Relaxed point defects in Ba6Ga2O9 (I4/m)

Each is one defect in a periodic cell, named by the atoms that it adds and removes. Nearby atoms may have rearranged, and its site needn't be the most stable one. Unless it was free, the lattice is the bulk crystal's, which may come from another functional.

Ga in place of one Ba atom (Ba23Ga9O36, charge -1), loosely relaxed in r2SCAN:
68
Lattice="-7.2532 -7.2532 0 7.2532 -7.2532 0 0 0 11.6417" pbc="T T T"
Ba -0.984 -12.021 0
Ga 1.544 -9.092 -0.001
Ba -2.181 -8.476 0
Ba 4.957 -8.415 0.001
O -7.223 -7.253 -0.001
Ba -4.917 -5.95 0
Ba 2.435 -5.917 -0.001
Ba -1.107 -4.96 0
Ba 1.23 -2.257 0.001
O 2.731 -8.304 1.649
O -4.352 -8.462 1.713
O -2.781 -6.025 1.722
O 1.207 -4.384 1.73
O -1.279 -2.871 1.714
O 4.499 -5.995 1.754
O 1.075 -11.986 1.935
O -1.33 -10.1 1.852
Ba 0 -14.414 2.804
Ba 0.082 -7.323 2.781
Ga -0.047 -10.902 2.93
Ba 3.477 -10.846 2.905
Ga -3.572 -7.245 2.904
Ga 3.621 -7.185 2.893
Ga -0.033 -3.608 2.908
Ba -3.621 -10.841 3.023
O 0.862 -9.688 4.046
O 4.771 -8.075 4.061
O -2.361 -8.041 4.09
O -4.783 -6.461 4.104
O 2.387 -6.426 4.078
O -0.775 -4.845 4.095
O 0.767 -2.371 4.073
O -0.864 -12.048 4.187
Ba 1.312 -12.085 5.821
O 3.603 -10.865 5.817
O -3.639 -10.844 5.821
Ba -1.29 -9.69 5.822
Ba 2.439 -8.552 5.821
Ba -4.829 -8.541 5.82
Ba -2.422 -5.929 5.822
Ba 4.775 -5.94 5.822
Ba 1.287 -4.792 5.821
Ba -1.344 -2.424 5.822
O -0.863 -12.05 7.454
O -4.783 -6.461 7.538
O -0.775 -4.844 7.545
O 0.863 -9.689 7.597
O 4.767 -8.078 7.58
O -2.361 -8.041 7.551
O 2.385 -6.427 7.564
O 0.767 -2.372 7.57
Ba -3.621 -10.846 8.618
Ga -0.048 -10.903 8.712
Ba 3.481 -10.849 8.734
Ga -3.572 -7.244 8.737
Ga 3.619 -7.186 8.75
Ga -0.035 -3.608 8.733
Ba -0.003 -14.413 8.837
Ba 0.078 -7.319 8.858
O 1.074 -11.986 9.706
O -1.333 -10.101 9.789
O -4.352 -8.462 9.927
O -2.781 -6.026 9.922
O 4.499 -5.996 9.888
O 1.205 -4.384 9.911
O -1.28 -2.871 9.929
O 2.73 -8.305 9.993
O 0.277 -7.432 11.64
